Relaxed surfaces of BeGaInTe4 (I-4)

Miller indices refer to the conventional cell with roughly a = 5.9 Å, c = 12.2 Å. A slab's termination, or an adsorbate's site, needn't be the most stable one. Unless it was free, the lattice is the bulk crystal's, which may come from another functional.

A (102) slab (5 Be, 5 Ga, 5 In and 20 Te atoms), relaxed in r2SCAN+rVV10 with the first 7 atoms held:
35
Lattice="5.8779 0 0 0 16.9138 0 0 0 23.1359" pbc="T T F"
Te 1.377 0.408 11.396
Te 1.709 4.481 11.45
Be 2.939 2.329 11.542
Ga 2.939 10.786 11.542
In 2.939 15.014 11.542
Te 1.23 12.809 11.583
Te 1.562 8.532 11.74
Te 1.656 16.788 6.514
Te 1.703 8.383 7.061
Te 1.275 4.468 7.204
Te 1.205 12.69 7.331
In 2.516 2.057 7.826
Ga 2.547 14.738 7.794
Be 2.575 6.418 7.892
Te 4.246 10.899 9.239
In 0.13 8.718 9.266
Te 4.642 14.995 9.307
Be 5.85 12.774 9.401
Ga 5.796 4.394 9.515
Te 4.237 6.468 9.587
Te 4.551 2.07 9.673
Te 4.441 6.769 13.451
Te 4.669 10.925 13.549
Be 5.844 8.778 13.602
Ga 5.861 0.291 13.717
Te 4.078 2.263 13.77
In 0.067 4.329 13.755
Te 4.511 14.907 13.836
Ga 2.583 6.699 15.198
In 2.585 11.156 15.346
Be 2.579 15.215 15.261
Te 1.44 0.278 15.808
Te 1.14 8.778 15.821
Te 1.647 4.536 16.049
Te 1.594 13.389 16.388

A (102) slab (8 Be, 8 Ga, 8 In and 32 Te atoms), relaxed in r2SCAN+rVV10 with the first 17 atoms held:
56
Lattice="5.8779 0 0 0 16.9138 0 0 0 29.4749" pbc="T T F"
Te 1.562 8.532 11.74
Te 4.315 6.822 13.509
Te 4.647 10.895 13.563
Ga 0 0.286 13.655
Te 4.169 2.309 13.696
In 0 4.515 13.655
Be 0 8.743 13.655
Te 4.501 14.946 13.853
Te 1.377 13.236 15.622
Te 1.709 0.396 15.676
Ga 2.939 6.701 15.768
Te 1.23 8.724 15.809
In 2.939 10.929 15.768
Be 2.939 15.157 15.768
Te 1.562 4.447 15.966
Te 4.315 2.736 17.735
Te 4.647 6.81 17.789
Te 1.683 16.779 6.5
Te 1.724 8.366 7.068
Te 1.288 4.474 7.202
Te 1.229 12.694 7.313
In 2.536 2.065 7.788
Ga 2.578 14.732 7.781
Be 2.601 6.411 7.912
Te 4.282 10.893 9.211
In 0.16 8.705 9.283
Te 4.673 14.987 9.304
Be 0.012 12.763 9.397
Ga 5.806 4.379 9.513
Te 4.259 6.457 9.613
Te 4.542 2.058 9.663
Te 1.406 0.371 11.399
Te 1.725 4.428 11.45
Ga 2.97 10.751 11.5
In 2.973 14.963 11.531
Be 2.95 2.282 11.579
Te 1.249 12.778 11.577
Ga 5.868 13.174 17.838
In 0.033 0.468 17.912
Be 0.005 4.653 17.912
Te 4.168 15.172 17.93
Te 4.496 10.926 18.094
Te 1.508 9.113 19.755
Te 1.698 13.274 19.878
Be 2.88 11.134 19.957
Ga 2.975 2.626 20.062
Te 1.166 4.584 20.12
In 3.012 6.663 20.069
Te 1.605 0.327 20.197
Ga 5.52 9.038 21.499
Be 5.55 0.643 21.618
In 5.511 13.497 21.7
Te 4.401 2.607 22.177
Te 4.072 11.114 22.154
Te 4.583 6.889 22.374
Te 4.543 15.739 22.74
